Relaxed structures from a DFT study of the aqueous cleavage of the Ga-O bond of GaF2(H2O)-OGa(OH)2(H2O) (a cluster model of Ga2O3) by H3PO4; 3 further explicit waters

They can include metastable forms and fragments. Learned potentials proposed many of the starting structures.

The reactants' complex (2 F, 2 Ga, 15 H, 12 O and 1 P atoms, singlet), relaxed in B3LYP-D4 in a continuum of water:
32
pbc="F F F"
O -3.532 -0.082 -2.147
Ga -1.984 0.197 -1.239
O -1.422 1.912 -0.866
O -1.903 -0.865 0.367
O -0.579 -0.683 -2.178
Ga 0.87 -1.718 -1.434
O 1.718 -1.359 0.263
F 1.62 -3.056 -2.401
F -0.426 -2.784 -0.557
O -0.583 0.12 2.328
P 0.329 1.306 2.087
O -0.504 2.51 1.485
O 0.852 1.891 3.477
O 1.558 1.031 1.255
O 1.381 1.964 -1.312
O 2.071 -0.329 -2.289
O 0.671 -2.307 2.473
H -4.228 0.541 -1.886
H -2.009 2.591 -1.234
H -1.395 -0.446 1.155
H -1.436 -1.723 0.16
H 1.335 -1.874 1.041
H 1.703 -0.394 0.584
H -0.32 -0.201 -2.981
H -0.908 2.303 0.576
H 0.159 2.02 4.147
H 1.542 1.745 -0.362
H 0.401 2.025 -1.352
H 1.839 0.61 -1.955
H 3.021 -0.462 -2.134
H 0.011 -3.011 2.377
H 0.149 -1.471 2.555

The products' complex (2 F, 2 Ga, 15 H, 12 O and 1 P atoms, singlet), relaxed in B3LYP-D4 in a continuum of water:
32
pbc="F F F"
O -1.366 -0.973 -1.149
Ga 0.244 -2.053 -1.292
O 0.012 -3.4 -2.503
O 0.479 -2.496 0.492
O 1.473 -0.798 -1.919
Ga -0.426 1.041 1.821
O 1.004 -0.326 1.789
F 0.577 2.147 2.854
F -1.622 -0.181 2.485
O 1.585 2.713 -0.356
P 0.183 2.344 -0.995
O -0.598 3.575 -1.244
O 0.451 1.557 -2.334
O -0.482 1.296 -0.048
O -2.926 -1.78 0.757
O -1.972 2.432 2.063
O 2.868 0.435 0.025
H -1.126 -0.066 -0.816
H -0.424 -4.17 -2.107
H 1.174 -3.158 0.629
H 1.974 -1.115 -2.685
H 1.797 -0.015 1.276
H 0.759 -1.208 1.339
H 2.174 1.917 -0.183
H -2.031 -1.33 -0.467
H 0.855 0.629 -2.215
H -3.851 -1.499 0.677
H -2.541 -1.217 1.466
H -1.764 3.314 1.706
H -2.807 2.172 1.636
H 2.499 -0.099 -0.73
H 3.829 0.313 0.028

An intermediate (2 F, 2 Ga, 15 H, 12 O and 1 P atoms, singlet), relaxed in B3LYP-D4 in a continuum of water:
32
pbc="F F F"
O -2.436 0.897 -1.926
Ga -2.754 -0.022 -0.363
O -4.414 -0.768 -0.257
O -2.511 1.149 1.158
O -1.354 -1.285 -0.333
Ga 0.491 -1.143 -1.092
O -0.298 -0.321 -2.795
F 0.44 -2.82 -1.902
F 1.219 -1.804 0.556
O -0.233 2.414 1.172
P 0.822 1.412 0.831
O 2.228 2.137 0.87
O 0.858 0.275 1.954
O 0.671 0.717 -0.516
O -1.651 -0.25 3.184
O 2.377 -0.914 -1.885
O 4.025 0.483 -0.237
H -2.368 1.856 -1.805
H -4.541 -1.26 0.568
H -2.337 0.616 2.001
H -1.687 1.738 1.099
H -0.585 -1.004 -3.421
H -1.121 0.226 -2.571
H -1.429 -1.963 0.356
H 2.963 1.578 0.488
H -1.735 0.144 4.066
H -0.72 -0.093 2.916
H 1.064 -0.625 1.552
H 3.013 -0.425 -1.297
H 2.798 -1.761 -2.107
H 4.766 0.91 -0.697
H 4.438 -0.094 0.428

An intermediate (2 F, 2 Ga, 15 H, 12 O and 1 P atoms, singlet), relaxed in B3LYP-D4 in a continuum of water:
32
pbc="F F F"
O 0.782 -2.578 0.7
Ga 1.659 -1.946 -0.825
O 3.225 -2.766 -1.307
O 0.469 -2.041 -2.255
O 1.978 -0.144 -0.288
Ga 0.992 1.076 0.892
O 0.753 -0.449 2.19
F 2.442 1.737 1.833
F 1.04 2.459 -0.417
O -2.74 1.401 -1.369
P -1.447 0.684 -1.511
O -0.329 1.495 -2.255
O -0.798 0.357 -0.083
O -1.6 -0.667 -2.256
O -1.727 -1.729 0.911
O -0.323 2.105 2.012
O -2.516 2.97 0.887
H 1.12 -3.428 1.019
H 3.913 -2.647 -0.635
H 0.917 -1.975 -3.113
H -0.715 -1.261 -2.278
H -0.079 -0.41 2.689
H 0.79 -1.359 1.752
H 2.601 0.329 -0.861
H 0.283 1.998 -1.624
H -1.234 -0.502 0.378
H -2.372 -2.115 0.298
H -0.897 -2.269 0.816
H -1.156 2.459 1.551
H 0.082 2.853 2.481
H -2.667 2.465 0.051
H -2.449 3.899 0.616

A reactant or product on its own (2 F, 1 Ga, 4 H, 5 O and 1 P atoms, singlet), relaxed in B3LYP-D4 in a continuum of water:
13
pbc="F F F"
O 0.058 -1.493 -0.815
P -0.596 -0.198 -1.156
O -2.14 -0.304 -1.483
O -0.001 0.346 -2.51
O -0.436 0.878 -0.056
Ga 0.571 0.816 1.501
O 1.138 -1.033 1.481
F 1.997 1.893 1.469
F -0.452 1.077 2.943
H -2.71 -0.552 -0.733
H -0.354 1.197 -2.826
H 2.091 -1.205 1.592
H 0.835 -1.423 0.592
